Relaxed structures from a DFT study of Si on Ti's site paired with one Ti vacancy in Ti5Si3 (P63/mcm)

They can include metastable forms and reference structures, such as a clean host or a free molecule. Learned potentials proposed many of the starting structures, and made any amorphous part.

A periodic cell (Si55Ti88), relaxed in r2SCAN:
143
Lattice="0 -12.8936 0 11.1662 -6.4468 0 0 0 15.3351" pbc="T T T"
Ti 0 -8.59 0.001
Ti 3.71 -2.153 0.003
Ti 7.447 -8.601 0.077
Si 10.376 -12.88 1.234
Si 9.752 -9.028 1.183
Si 2.234 -3.913 1.237
Si 9.708 -16.819 1.284
Si 5.987 -15.419 1.285
Ti 8.382 -14.5 1.269
Si 2.922 -12.892 1.286
Ti 5.596 -12.889 1.285
Ti 0.929 -11.288 1.269
Ti 8.362 -11.3 1.292
Si 5.966 -10.372 1.265
Si 2.261 -8.976 1.285
Ti 4.639 -8.057 1.278
Ti 1.884 -6.455 1.283
Ti 9.306 -6.454 1.281
Si 6.632 -6.421 1.254
Ti 4.637 -4.835 1.282
Ti 0.917 -1.575 1.293
Ti 11.146 -10.741 2.435
Si 7.503 -8.577 2.545
Ti 11.163 -15.037 2.556
Ti 3.75 -10.73 2.556
Ti 7.445 -4.329 2.555
Ti 3.717 -2.156 2.556
Ti 10.247 -17.738 3.827
Si 8.902 -15.426 3.827
Ti 6.515 -14.499 3.841
Ti 1.852 -12.899 3.843
Si 4.524 -12.894 3.826
Ti 9.309 -12.904 3.818
Ti 6.516 -11.295 3.831
Si 1.463 -10.364 3.823
Si 8.939 -10.399 3.828
Si 5.168 -8.988 3.844
Ti 10.23 -8.071 3.816
Ti 2.8 -8.045 3.829
Si 0.809 -6.433 3.811
Ti 5.587 -6.443 3.825
Ti 2.795 -4.829 3.83
Si 5.183 -3.921 3.827
Si 1.443 -2.534 3.806
Si 8.254 -6.418 3.857
Ti 7.454 -8.606 5.018
Ti 7.441 -17.177 5.116
Ti 3.713 -10.753 5.117
Ti 0.003 -8.588 5.107
Ti 0.014 -4.303 5.099
Ti 3.713 -2.153 5.108
Si 9.712 -16.811 6.391
Si 5.98 -15.419 6.393
Ti 8.371 -14.502 6.388
Si 2.913 -12.896 6.394
Ti 5.584 -12.89 6.386
Si 10.36 -12.89 6.391
Ti 0.933 -11.278 6.388
Ti 8.379 -11.274 6.36
Si 5.993 -10.36 6.374
Si 2.265 -8.967 6.392
Si 9.704 -8.977 6.369
Ti 4.662 -8.064 6.365
Si 6.651 -6.459 6.369
Ti 1.858 -6.444 6.381
Ti 9.308 -6.449 6.369
Ti 4.654 -4.847 6.385
Si 2.261 -3.924 6.395
Ti 0.925 -1.614 6.376
Ti 7.451 -8.599 7.646
Ti 3.728 -10.743 7.667
Ti 11.161 -10.74 7.665
Ti 0.001 -8.589 7.666
Ti 7.443 -4.304 7.665
Ti 3.716 -2.151 7.67
Ti 10.238 -17.729 8.945
Si 8.901 -15.421 8.945
Ti 6.511 -14.509 8.946
Ti 1.858 -12.891 8.945
Ti 6.516 -11.282 8.94
Si 1.461 -10.361 8.948
Si 8.903 -10.367 8.941
Si 5.19 -8.971 8.936
Ti 10.231 -8.063 8.947
Ti 2.796 -8.049 8.944
Si 8.252 -6.453 8.937
Si 0.801 -6.437 8.947
Ti 5.589 -6.45 8.938
Si 5.178 -3.924 8.947
Si 1.45 -2.527 8.948
Si 4.526 -12.896 8.95
Ti 9.304 -12.892 8.953
Ti 2.786 -4.83 8.957
Ti 11.163 -15.031 10.227
Ti 3.729 -10.74 10.224
Ti 11.161 -10.74 10.241
Ti 7.451 -8.598 10.226
Ti 7.444 -4.304 10.223
Ti 3.714 -2.156 10.228
Si 9.708 -16.813 11.502
Si 5.984 -15.423 11.502
Ti 8.374 -14.5 11.502
Si 2.92 -12.89 11.497
Ti 5.591 -12.894 11.505
Si 10.357 -12.874 11.523
Ti 0.93 -11.283 11.502
Ti 8.374 -11.269 11.516
Si 5.989 -10.364 11.508
Si 2.264 -8.971 11.497
Si 9.716 -8.977 11.528
Ti 4.654 -8.056 11.505
Si 6.639 -6.452 11.507
Ti 9.306 -6.452 11.509
Ti 1.849 -6.447 11.515
Ti 4.642 -4.841 11.503
Si 2.245 -3.926 11.527
Ti 0.935 -1.612 11.515
Ti 3.717 -15.038 12.782
Ti 3.724 -10.741 12.779
Ti 0.004 -8.588 12.778
Ti 7.443 -8.598 12.796
Ti 7.444 -4.303 12.781
Ti 11.154 -10.74 12.919
Ti 10.231 -17.742 14.06
Si 8.906 -15.417 14.054
Ti 6.521 -14.502 14.057
Ti 1.863 -12.901 14.059
Si 4.534 -12.894 14.06
Ti 9.279 -12.891 14.053
Ti 6.518 -11.267 14.082
Si 1.453 -10.371 14.053
Si 8.913 -10.346 14.117
Si 5.185 -8.969 14.072
Ti 2.787 -8.052 14.062
Ti 10.237 -8.028 14.06
Si 8.236 -6.455 14.077
Si 0.788 -6.432 14.104
Ti 5.578 -6.444 14.072
Ti 2.802 -4.843 14.052
Si 5.176 -3.917 14.058
Si 1.453 -2.542 14.102
Ti 7.447 -17.176 15.331
Ti 3.708 -10.748 15.329

A periodic cell (Si55Ti88), relaxed in r2SCAN:
143
Lattice="0 -12.8936 0 11.1662 -6.4468 0 0 0 15.3351" pbc="T T T"
Ti 0 -8.595 0.002
Ti 3.722 -2.149 0.005
Si 5.992 -10.339 1.219
Si 9.682 -8.981 1.218
Si 6.66 -6.465 1.218
Si 9.702 -16.812 1.281
Si 5.988 -15.422 1.282
Ti 8.375 -14.492 1.271
Si 2.919 -12.89 1.282
Ti 5.604 -12.879 1.286
Si 10.366 -12.889 1.281
Ti 0.919 -11.288 1.272
Ti 8.381 -11.296 1.301
Si 2.264 -8.979 1.281
Ti 4.637 -8.056 1.301
Ti 1.872 -6.453 1.271
Ti 9.314 -6.434 1.301
Ti 4.654 -4.86 1.285
Si 2.26 -3.921 1.282
Ti 0.908 -1.6 1.286
Si 7.445 -8.595 2.277
Ti 3.757 -10.729 2.555
Ti 11.136 -10.722 2.555
Ti 0 -8.595 2.557
Ti 7.44 -4.335 2.555
Ti 3.722 -2.149 2.559
Ti 10.24 -17.737 3.828
Si 8.9 -15.423 3.822
Ti 6.514 -14.499 3.843
Ti 1.856 -12.896 3.843
Si 4.529 -12.89 3.826
Ti 9.295 -12.893 3.828
Ti 6.506 -11.271 3.814
Si 1.462 -10.367 3.822
Ti 10.23 -8.07 3.813
Ti 2.797 -8.05 3.827
Si 0.803 -6.443 3.822
Ti 5.596 -6.445 3.813
Ti 2.796 -4.838 3.843
Si 5.183 -3.924 3.826
Si 1.454 -2.526 3.826
Si 8.923 -10.38 3.854
Si 5.16 -8.984 3.853
Si 8.25 -6.423 3.854
Ti 7.444 -8.595 4.96
Ti 7.442 -17.176 5.117
Ti 3.71 -10.754 5.116
Ti 0 -8.595 5.11
Ti 0.014 -4.303 5.117
Ti 3.722 -2.149 5.111
Si 9.711 -16.815 6.396
Si 5.985 -15.417 6.398
Ti 8.374 -14.507 6.388
Si 2.916 -12.895 6.398
Ti 5.589 -12.886 6.387
Si 10.358 -12.895 6.395
Ti 0.932 -11.281 6.388
Ti 8.374 -11.28 6.376
Si 5.993 -10.352 6.361
Si 2.263 -8.969 6.395
Si 9.691 -8.974 6.361
Ti 4.655 -8.059 6.375
Si 6.649 -6.46 6.361
Ti 1.859 -6.445 6.388
Ti 9.304 -6.448 6.376
Ti 4.655 -4.844 6.386
Si 2.266 -3.921 6.398
Ti 0.921 -1.609 6.387
Ti 7.444 -8.595 7.636
Ti 3.733 -10.74 7.669
Ti 11.157 -10.737 7.669
Ti 0 -8.595 7.668
Ti 7.442 -4.309 7.669
Ti 3.722 -2.149 7.671
Ti 10.24 -17.736 8.948
Si 8.902 -15.427 8.948
Ti 6.514 -14.509 8.949
Ti 1.865 -12.891 8.949
Si 4.531 -12.893 8.948
Ti 9.296 -12.893 8.948
Ti 6.511 -11.273 8.945
Si 1.465 -10.364 8.948
Si 8.89 -10.36 8.94
Si 5.193 -8.965 8.939
Ti 2.796 -8.05 8.947
Ti 10.23 -8.065 8.945
Si 8.249 -6.462 8.94
Si 0.799 -6.442 8.948
Ti 5.592 -6.449 8.944
Ti 2.788 -4.833 8.949
Si 5.179 -3.924 8.948
Si 1.456 -2.523 8.948
Ti 3.736 -10.738 10.227
Ti 11.153 -10.735 10.227
Ti 0 -8.596 10.225
Ti 7.444 -8.596 10.242
Ti 7.443 -4.313 10.227
Ti 3.722 -2.149 10.227
Si 9.709 -16.816 11.499
Si 5.986 -15.425 11.505
Ti 8.373 -14.505 11.505
Si 2.921 -12.89 11.505
Ti 5.592 -12.891 11.507
Si 10.359 -12.893 11.499
Ti 0.931 -11.283 11.505
Ti 8.381 -11.274 11.512
Si 6.003 -10.361 11.523
Si 2.264 -8.971 11.499
Si 9.694 -8.961 11.523
Ti 4.655 -8.068 11.511
Si 6.635 -6.465 11.523
Ti 1.861 -6.445 11.505
Ti 9.295 -6.444 11.512
Ti 4.65 -4.844 11.506
Si 2.259 -3.918 11.505
Ti 0.924 -1.604 11.507
Ti 3.727 -10.735 12.783
Ti 11.155 -10.744 12.783
Ti 0 -8.596 12.78
Ti 7.449 -4.307 12.783
Ti 3.722 -2.148 12.785
Ti 7.444 -8.595 12.914
Ti 10.23 -17.737 14.061
Si 8.901 -15.417 14.061
Ti 6.513 -14.503 14.058
Ti 1.859 -12.895 14.058
Si 4.528 -12.892 14.065
Ti 9.3 -12.884 14.061
Ti 6.518 -11.297 14.058
Si 1.457 -10.37 14.062
Si 8.893 -10.345 14.113
Si 5.204 -8.975 14.113
Ti 2.802 -8.059 14.061
Ti 10.247 -8.046 14.057
Si 8.236 -6.466 14.114
Si 0.808 -6.446 14.061
Ti 5.567 -6.442 14.057
Ti 2.794 -4.835 14.058
Si 5.181 -3.922 14.064
Si 1.457 -2.525 14.065
Ti 3.731 -10.735 15.333
Ti 11.155 -10.741 15.332
Ti 7.447 -4.309 15.332

A periodic cell (Si55Ti88), relaxed in r2SCAN:
143
Lattice="0 -12.8936 0 11.1662 -6.4468 0 0 0 15.3351" pbc="T T T"
Ti 0 -8.596 -0.001
Ti 3.722 -2.149 0.002
Si 9.706 -16.814 1.286
Si 5.987 -15.427 1.285
Ti 8.373 -14.499 1.267
Si 2.922 -12.889 1.285
Ti 5.599 -12.894 1.285
Si 10.362 -12.892 1.286
Ti 0.926 -11.287 1.267
Ti 8.389 -11.273 1.266
Si 5.981 -10.373 1.259
Si 2.264 -8.974 1.285
Si 9.715 -8.975 1.258
Ti 4.652 -8.075 1.266
Ti 1.868 -6.449 1.267
Si 6.637 -6.44 1.259
Ti 9.29 -6.439 1.266
Ti 4.644 -4.848 1.284
Si 2.257 -3.918 1.284
Ti 0.924 -1.598 1.284
Si 7.447 -8.596 2.529
Ti 3.756 -10.727 2.552
Ti 11.134 -10.724 2.552
Ti 0 -8.596 2.553
Ti 7.442 -4.336 2.552
Ti 3.722 -2.149 2.556
Ti 10.244 -17.738 3.828
Si 8.901 -15.427 3.821
Ti 6.513 -14.506 3.842
Ti 1.863 -12.894 3.842
Si 4.529 -12.891 3.826
Ti 9.293 -12.897 3.827
Ti 6.508 -11.278 3.826
Si 1.465 -10.365 3.821
Si 8.922 -10.383 3.85
Si 5.158 -8.982 3.849
Ti 10.234 -8.065 3.826
Ti 2.795 -8.046 3.827
Si 0.8 -6.442 3.821
Ti 5.589 -6.444 3.826
Si 8.252 -6.422 3.85
Ti 2.791 -4.833 3.842
Si 5.181 -3.923 3.826
Si 1.455 -2.525 3.826
Ti 7.444 -8.596 5.014
Ti 7.441 -17.182 5.117
Ti 3.716 -10.752 5.117
Ti 0 -8.596 5.107
Ti 0.009 -4.3 5.117
Ti 3.722 -2.149 5.112
Si 9.711 -16.817 6.392
Si 5.985 -15.42 6.398
Ti 8.374 -14.509 6.387
Si 2.918 -12.894 6.398
Ti 5.591 -12.887 6.385
Si 10.356 -12.895 6.392
Ti 0.934 -11.28 6.387
Ti 8.376 -11.274 6.38
Si 5.996 -10.354 6.373
Si 2.264 -8.968 6.391
Si 9.69 -8.971 6.373
Ti 4.658 -8.064 6.379
Si 6.646 -6.463 6.373
Ti 1.858 -6.444 6.387
Ti 9.297 -6.449 6.38
Ti 4.653 -4.845 6.385
Si 2.263 -3.92 6.398
Ti 0.921 -1.607 6.385
Ti 3.735 -10.736 7.67
Ti 11.152 -10.737 7.67
Ti 0 -8.596 7.664
Ti 7.444 -8.596 7.661
Ti 7.444 -4.313 7.67
Ti 3.722 -2.149 7.672
Ti 10.238 -17.739 8.943
Si 8.902 -15.425 8.944
Ti 6.516 -14.504 8.947
Ti 1.859 -12.892 8.947
Si 4.529 -12.894 8.945
Ti 9.294 -12.891 8.943
Ti 6.506 -11.273 8.947
Si 1.463 -10.365 8.944
Ti 2.799 -8.051 8.943
Ti 10.231 -8.07 8.947
Si 0.8 -6.444 8.944
Ti 5.595 -6.445 8.947
Ti 2.791 -4.838 8.947
Si 5.179 -3.922 8.945
Si 1.458 -2.525 8.945
Si 8.883 -10.358 8.955
Si 5.198 -8.96 8.954
Si 8.251 -6.469 8.955
Ti 3.734 -10.742 10.223
Ti 11.158 -10.736 10.223
Ti 0 -8.596 10.222
Ti 7.441 -4.309 10.223
Ti 3.722 -2.149 10.226
Ti 7.444 -8.596 10.352
Si 9.706 -16.814 11.5
Si 5.988 -15.42 11.506
Ti 8.376 -14.502 11.498
Si 2.916 -12.891 11.506
Ti 5.588 -12.884 11.506
Si 10.362 -12.892 11.5
Ti 0.927 -11.283 11.498
Ti 8.37 -11.303 11.486
Si 2.264 -8.974 11.5
Ti 4.637 -8.044 11.486
Ti 1.863 -6.45 11.498
Ti 9.326 -6.441 11.486
Ti 4.658 -4.844 11.506
Si 2.262 -3.923 11.506
Ti 0.92 -1.612 11.506
Si 5.995 -10.343 11.558
Si 9.681 -8.977 11.558
Si 6.655 -6.468 11.558
Ti 3.734 -10.733 12.781
Ti 11.15 -10.74 12.78
Ti 0 -8.596 12.777
Ti 7.448 -4.314 12.78
Ti 3.722 -2.149 12.781
Si 8.902 -15.414 14.05
Si 1.454 -10.371 14.05
Si 8.888 -10.328 14.011
Si 5.222 -8.981 14.011
Si 8.222 -6.479 14.011
Si 0.81 -6.449 14.05
Ti 10.224 -17.745 14.056
Ti 6.513 -14.501 14.062
Ti 1.858 -12.896 14.062
Si 4.529 -12.892 14.054
Ti 9.297 -12.876 14.055
Ti 6.52 -11.289 14.099
Ti 2.811 -8.061 14.055
Ti 10.239 -8.05 14.098
Ti 5.574 -6.449 14.099
Ti 2.795 -4.837 14.062
Si 5.181 -3.923 14.054
Si 1.457 -2.526 14.054
Ti 7.452 -17.189 15.329
Ti 11.164 -10.753 15.329
Ti 3.716 -10.739 15.329
Ti 7.444 -8.596 15.296

A periodic cell (Si55Ti88), relaxed in r2SCAN:
143
Lattice="0 -12.8936 0 11.1662 -6.4468 0 0 0 15.3351" pbc="T T T"
Ti 11.158 -15.038 0
Ti 3.723 -2.153 0.001
Ti 7.452 -8.588 0.087
Ti 0.014 -4.313 0.127
Si 9.706 -16.824 1.289
Si 5.99 -15.416 1.292
Ti 8.384 -14.504 1.27
Si 2.927 -12.89 1.289
Ti 5.603 -12.887 1.28
Si 10.376 -12.882 1.331
Ti 0.927 -11.295 1.268
Ti 8.369 -11.296 1.282
Si 5.965 -10.369 1.261
Si 2.255 -8.979 1.285
Si 9.745 -9.015 1.313
Ti 4.624 -8.049 1.275
Ti 1.888 -6.456 1.264
Ti 9.294 -6.457 1.282
Si 6.625 -6.429 1.274
Ti 4.642 -4.83 1.281
Si 2.244 -3.912 1.329
Ti 0.932 -1.582 1.27
Ti 11.164 -15.037 2.555
Ti 3.751 -10.724 2.555
Si 7.506 -8.632 2.555
Ti 7.441 -4.333 2.556
Ti 3.717 -2.15 2.555
Ti 10.24 -17.748 3.83
Si 8.905 -15.43 3.822
Ti 6.523 -14.495 3.843
Ti 1.865 -12.902 3.84
Si 4.535 -12.887 3.821
Ti 9.28 -12.909 3.84
Ti 6.518 -11.266 3.828
Si 1.458 -10.373 3.818
Si 8.958 -10.378 3.798
Si 5.158 -8.97 3.837
Ti 2.782 -8.051 3.829
Ti 10.246 -8.046 3.829
Si 0.788 -6.434 3.781
Ti 5.561 -6.427 3.835
Si 8.24 -6.428 3.849
Ti 2.813 -4.853 3.847
Si 5.182 -3.91 3.826
Si 1.456 -2.544 3.78
Ti 7.442 -8.606 5.024
Ti 0.021 -4.302 4.983
Ti 7.44 -17.178 5.117
Ti 3.713 -10.749 5.115
Ti 0.004 -8.594 5.109
Ti 3.715 -2.144 5.11
Si 9.712 -8.98 6.348
Si 9.71 -16.814 6.391
Si 5.982 -15.416 6.393
Ti 8.374 -14.5 6.385
Si 2.917 -12.893 6.398
Ti 5.592 -12.887 6.383
Si 10.358 -12.88 6.371
Ti 0.93 -11.284 6.385
Ti 8.376 -11.267 6.354
Si 5.99 -10.358 6.377
Si 2.263 -8.97 6.398
Ti 4.654 -8.058 6.364
Si 6.645 -6.457 6.372
Ti 9.305 -6.453 6.367
Ti 1.853 -6.448 6.374
Ti 4.65 -4.843 6.384
Si 2.254 -3.929 6.374
Ti 0.931 -1.613 6.375
Ti 11.159 -10.738 7.647
Ti 7.454 -8.599 7.642
Ti 11.163 -15.033 7.662
Ti 3.728 -10.742 7.665
Ti 7.442 -4.304 7.666
Ti 3.715 -2.154 7.666
Ti 10.239 -17.729 8.944
Si 8.901 -15.421 8.943
Ti 6.51 -14.51 8.945
Ti 1.859 -12.891 8.946
Si 4.526 -12.896 8.944
Ti 9.303 -12.893 8.936
Ti 6.516 -11.282 8.941
Si 1.461 -10.36 8.942
Si 8.903 -10.368 8.935
Si 5.19 -8.97 8.933
Ti 10.231 -8.064 8.93
Ti 2.796 -8.048 8.945
Si 8.252 -6.453 8.935
Si 0.801 -6.437 8.941
Ti 5.589 -6.449 8.94
Ti 2.785 -4.83 8.937
Si 5.177 -3.924 8.946
Si 1.45 -2.527 8.944
Ti 3.729 -10.739 10.222
Ti 11.159 -10.74 10.223
Ti -0.001 -8.588 10.222
Ti 7.449 -8.598 10.223
Ti 7.444 -4.306 10.223
Ti 3.715 -2.151 10.224
Si 9.709 -16.812 11.502
Si 5.981 -15.425 11.504
Ti 8.371 -14.504 11.499
Si 2.918 -12.891 11.502
Ti 5.586 -12.895 11.502
Si 10.358 -12.886 11.502
Ti 0.933 -11.276 11.501
Ti 8.377 -11.274 11.516
Si 5.993 -10.366 11.51
Si 2.265 -8.968 11.5
Si 9.709 -8.972 11.511
Ti 4.658 -8.062 11.505
Si 6.642 -6.456 11.513
Ti 1.854 -6.443 11.508
Ti 9.306 -6.448 11.505
Ti 4.646 -4.844 11.5
Si 2.253 -3.922 11.505
Ti 0.929 -1.61 11.51
Ti 3.727 -10.739 12.779
Ti 11.158 -10.741 12.799
Ti 0.001 -8.586 12.78
Ti 7.452 -8.602 12.803
Ti 7.445 -4.304 12.78
Ti 3.713 -2.15 12.784
Si 8.902 -15.419 14.048
Si 5.178 -3.921 14.047
Ti 10.235 -17.739 14.062
Ti 6.516 -14.503 14.061
Ti 1.856 -12.895 14.06
Si 4.529 -12.895 14.054
Ti 9.307 -12.892 14.071
Ti 6.519 -11.278 14.078
Si 1.454 -10.366 14.053
Si 8.911 -10.367 14.098
Si 5.193 -8.973 14.074
Ti 2.797 -8.051 14.062
Ti 10.224 -8.067 14.092
Si 8.243 -6.455 14.069
Si 0.807 -6.434 14.072
Ti 5.584 -6.448 14.081
Ti 2.789 -4.827 14.072
Si 1.445 -2.53 14.075
Ti 7.444 -17.181 15.33
Ti 3.709 -10.747 15.329

A periodic cell (Si55Ti88), relaxed in r2SCAN:
143
Lattice="0 -12.8936 0 11.1662 -6.4468 0 0 0 15.3351" pbc="T T T"
Ti 11.157 -15.019 0.004
Ti 3.728 -10.737 0
Ti 3.721 -2.153 0.004
Ti 7.478 -8.637 0.072
Si 6.644 -6.436 1.231
Si 9.704 -16.796 1.284
Si 5.972 -15.446 1.293
Ti 8.35 -14.506 1.266
Si 2.94 -12.884 1.284
Ti 5.609 -12.916 1.282
Si 10.302 -12.835 1.268
Ti 0.93 -11.282 1.268
Si 6.045 -10.4 1.27
Si 2.262 -8.975 1.294
Si 9.752 -8.945 1.319
Ti 4.65 -8.073 1.279
Ti 1.843 -6.452 1.275
Ti 9.317 -6.424 1.288
Ti 4.63 -4.866 1.275
Si 2.238 -3.922 1.274
Ti 0.943 -1.579 1.29
Ti 11.154 -15.008 2.55
Ti 3.778 -10.728 2.55
Ti 11.129 -10.73 2.576
Si 7.416 -8.567 2.553
Ti 7.446 -4.335 2.551
Ti 3.713 -2.156 2.555
Ti 10.247 -17.728 3.828
Si 8.898 -15.423 3.818
Ti 6.509 -14.511 3.843
Ti 1.859 -12.891 3.842
Si 4.525 -12.9 3.821
Ti 9.278 -12.891 3.85
Si 1.467 -10.357 3.807
Ti 10.249 -8.058 3.834
Ti 2.795 -8.044 3.827
Ti 5.599 -6.457 3.809
Ti 2.793 -4.84 3.839
Si 5.182 -3.931 3.813
Si 1.456 -2.523 3.828
Ti 6.517 -11.312 3.861
Si 8.936 -10.371 3.881
Si 5.159 -8.988 3.862
Si 0.798 -6.441 3.852
Si 8.267 -6.423 3.854
Ti 7.444 -8.599 5.024
Ti 7.443 -17.183 5.112
Ti 11.163 -15.045 5.106
Ti 3.715 -10.758 5.112
Ti 0.028 -4.297 5.132
Ti 3.723 -2.155 5.111
Si 9.712 -16.816 6.392
Si 5.986 -15.42 6.397
Ti 8.374 -14.507 6.388
Si 2.918 -12.897 6.392
Ti 5.592 -12.889 6.386
Si 10.362 -12.895 6.388
Ti 0.934 -11.282 6.38
Ti 8.376 -11.277 6.401
Si 5.991 -10.357 6.372
Si 2.264 -8.971 6.392
Si 9.694 -8.984 6.367
Ti 4.656 -8.058 6.371
Si 6.648 -6.458 6.365
Ti 9.306 -6.454 6.377
Ti 1.864 -6.446 6.396
Ti 4.66 -4.845 6.379
Si 2.274 -3.922 6.402
Ti 0.923 -1.61 6.395
Ti 7.446 -8.592 7.65
Ti 3.724 -15.04 7.671
Ti 3.729 -10.743 7.667
Ti 0.003 -8.595 7.665
Ti 0 -4.294 7.673
Ti 7.445 -4.308 7.664
Ti 10.24 -17.733 8.945
Si 8.905 -15.424 8.942
Ti 6.516 -14.506 8.948
Ti 1.866 -12.892 8.946
Si 4.531 -12.891 8.95
Ti 9.303 -12.893 8.941
Ti 6.516 -11.276 8.938
Si 1.463 -10.367 8.943
Si 8.9 -10.363 8.929
Si 5.186 -8.968 8.936
Ti 2.794 -8.056 8.948
Ti 10.235 -8.057 8.946
Si 8.25 -6.453 8.944
Si 0.805 -6.446 8.949
Ti 5.585 -6.447 8.932
Ti 2.793 -4.835 8.947
Si 5.183 -3.921 8.942
Si 1.459 -2.523 8.952
Ti 3.726 -15.041 10.226
Ti 3.728 -10.737 10.226
Ti 11.158 -10.737 10.22
Ti 0.003 -8.597 10.224
Ti 7.449 -8.601 10.221
Ti 7.445 -4.3 10.222
Si 9.709 -16.818 11.503
Si 5.986 -15.424 11.509
Ti 8.374 -14.51 11.498
Si 2.92 -12.891 11.503
Ti 5.589 -12.896 11.507
Si 10.359 -12.892 11.494
Ti 0.934 -11.279 11.506
Ti 8.372 -11.283 11.456
Si 5.99 -10.364 11.514
Si 2.265 -8.971 11.507
Si 9.694 -8.983 11.544
Ti 4.654 -8.055 11.502
Ti 9.304 -6.454 11.509
Ti 1.863 -6.444 11.502
Si 6.637 -6.448 11.489
Ti 4.649 -4.838 11.5
Si 2.263 -3.918 11.491
Ti 0.923 -1.606 11.504
Ti 11.162 -15.038 12.781
Ti 3.727 -10.743 12.785
Ti 7.43 -8.572 12.789
Ti 0.015 -4.299 12.774
Ti 7.447 -4.314 12.78
Ti 3.713 -2.149 12.784
Ti 9.275 -12.897 14.024
Si 8.899 -10.353 13.961
Ti 10.235 -17.736 14.061
Si 8.901 -15.424 14.054
Ti 6.51 -14.513 14.062
Ti 1.864 -12.887 14.061
Si 4.528 -12.897 14.065
Ti 6.525 -11.295 14.073
Si 1.457 -10.36 14.061
Si 5.196 -8.973 14.063
Ti 2.799 -8.051 14.073
Ti 10.221 -8.066 14.122
Si 8.241 -6.458 14.095
Si 0.798 -6.441 14.054
Ti 5.58 -6.449 14.06
Ti 2.785 -4.834 14.053
Si 5.174 -3.924 14.053
Si 1.45 -2.519 14.073
Ti 7.443 -17.176 15.329
Ti 11.111 -10.727 15.326

A periodic cell (Si55Ti88), relaxed in r2SCAN:
143
Lattice="0 -12.8936 0 11.1662 -6.4468 0 0 0 15.3351" pbc="T T T"
Ti 11.135 -15.02 0.004
Ti 3.772 -10.753 0.008
Ti 7.483 -8.632 -0.002
Ti 11.122 -10.726 0.135
Ti 8.376 -14.597 1.214
Ti 5.528 -12.935 1.205
Si 9.723 -16.825 1.293
Si 5.964 -15.456 1.256
Si 2.907 -12.89 1.294
Si 10.286 -12.856 1.302
Ti 0.934 -11.286 1.282
Si 6.092 -10.423 1.286
Si 2.259 -8.973 1.256
Si 9.72 -8.91 1.331
Ti 4.649 -8.073 1.275
Si 6.637 -6.463 1.263
Ti 1.833 -6.448 1.282
Ti 9.306 -6.425 1.277
Ti 4.626 -4.863 1.271
Si 2.229 -3.916 1.316
Ti 0.921 -1.584 1.272
Si 7.795 -12.325 2.087
Ti 3.744 -10.722 2.549
Ti 0.006 -8.569 2.55
Ti 7.444 -4.305 2.545
Ti 3.714 -2.154 2.548
Ti 7.458 -8.594 2.574
Ti 10.248 -17.74 3.841
Si 8.919 -15.439 3.815
Ti 6.564 -14.435 3.769
Ti 1.855 -12.899 3.838
Si 4.518 -12.887 3.809
Si 1.463 -10.364 3.83
Ti 10.233 -8.073 3.813
Ti 2.788 -8.046 3.824
Si 0.818 -6.435 3.806
Ti 5.582 -6.429 3.832
Si 8.259 -6.45 3.839
Ti 2.822 -4.844 3.845
Si 5.198 -3.892 3.822
Si 1.458 -2.548 3.796
Ti 6.484 -11.227 3.944
Si 8.927 -10.361 3.867
Si 5.168 -8.946 3.85
Ti 9.355 -12.926 3.962
Ti 0.006 -4.311 4.984
Ti 7.454 -17.188 5.106
Ti 3.719 -15.028 5.105
Ti 3.724 -10.74 5.115
Ti 0.006 -8.584 5.115
Ti 7.432 -8.599 5.12
Si 9.714 -8.995 6.331
Si 9.713 -16.812 6.387
Si 5.993 -15.406 6.355
Ti 8.387 -14.497 6.399
Si 2.916 -12.889 6.393
Ti 5.583 -12.882 6.392
Si 10.374 -12.879 6.426
Ti 0.934 -11.276 6.391
Ti 8.369 -11.282 6.429
Si 5.976 -10.355 6.434
Si 2.268 -8.966 6.393
Ti 4.648 -8.038 6.395
Ti 9.32 -6.452 6.393
Ti 1.868 -6.444 6.384
Si 6.644 -6.439 6.391
Ti 4.654 -4.826 6.385
Si 2.256 -3.922 6.367
Ti 0.932 -1.612 6.384
Ti 7.444 -17.181 7.662
Ti 3.712 -10.74 7.674
Ti 0.008 -8.596 7.673
Ti 7.462 -8.591 7.669
Ti 0.005 -4.281 7.657
Ti 3.722 -2.152 7.658
Ti 10.238 -17.726 8.948
Si 8.905 -15.417 8.947
Ti 6.514 -14.502 8.93
Si 4.523 -12.894 8.94
Si 8.91 -10.369 8.95
Si 5.185 -8.972 8.94
Ti 10.237 -8.06 8.933
Si 0.805 -6.438 8.938
Ti 5.587 -6.444 8.941
Si 8.255 -6.444 8.941
Ti 2.791 -4.83 8.933
Si 5.181 -3.918 8.947
Si 1.454 -2.526 8.944
Ti 1.855 -12.892 8.95
Ti 9.309 -12.89 8.951
Ti 6.517 -11.283 8.955
Si 1.457 -10.364 8.958
Ti 2.794 -8.053 8.95
Ti 3.723 -10.744 10.227
Ti 0 -8.587 10.23
Ti 7.452 -8.598 10.219
Ti 0 -4.297 10.223
Ti 7.449 -4.301 10.218
Ti 3.711 -2.149 10.218
Si 9.707 -16.81 11.51
Si 5.976 -15.428 11.478
Ti 8.365 -14.501 11.493
Si 2.914 -12.895 11.509
Ti 5.58 -12.899 11.492
Si 10.359 -12.888 11.509
Ti 0.93 -11.279 11.514
Ti 8.374 -11.281 11.474
Si 5.987 -10.369 11.497
Si 2.264 -8.972 11.503
Si 9.707 -8.989 11.524
Ti 4.653 -8.058 11.499
Si 6.64 -6.452 11.49
Ti 9.311 -6.45 11.496
Ti 1.859 -6.447 11.512
Ti 4.646 -4.846 11.498
Si 2.256 -3.927 11.492
Ti 0.927 -1.616 11.507
Ti 3.724 -10.743 12.784
Ti 0.004 -8.589 12.787
Ti 7.44 -8.595 12.775
Ti 0.013 -4.303 12.796
Ti 7.433 -4.311 12.771
Ti 3.706 -2.167 12.776
Si 8.89 -15.43 14.016
Ti 6.487 -14.549 14.013
Si 4.523 -12.91 14.019
Ti 6.522 -11.297 14.013
Si 8.914 -10.372 13.999
Ti 5.582 -6.452 14.046
Ti 10.242 -17.735 14.059
Ti 1.851 -12.896 14.057
Ti 9.291 -12.896 14.05
Si 1.466 -10.36 14.083
Si 5.186 -8.97 14.051
Ti 10.225 -8.073 14.095
Ti 2.793 -8.045 14.061
Si 8.253 -6.455 14.058
Si 0.796 -6.429 14.078
Ti 2.782 -4.832 14.062
Si 5.168 -3.941 14.063
Si 1.435 -2.535 14.084
Ti 7.447 -4.309 15.325
Ti 3.709 -2.157 15.326
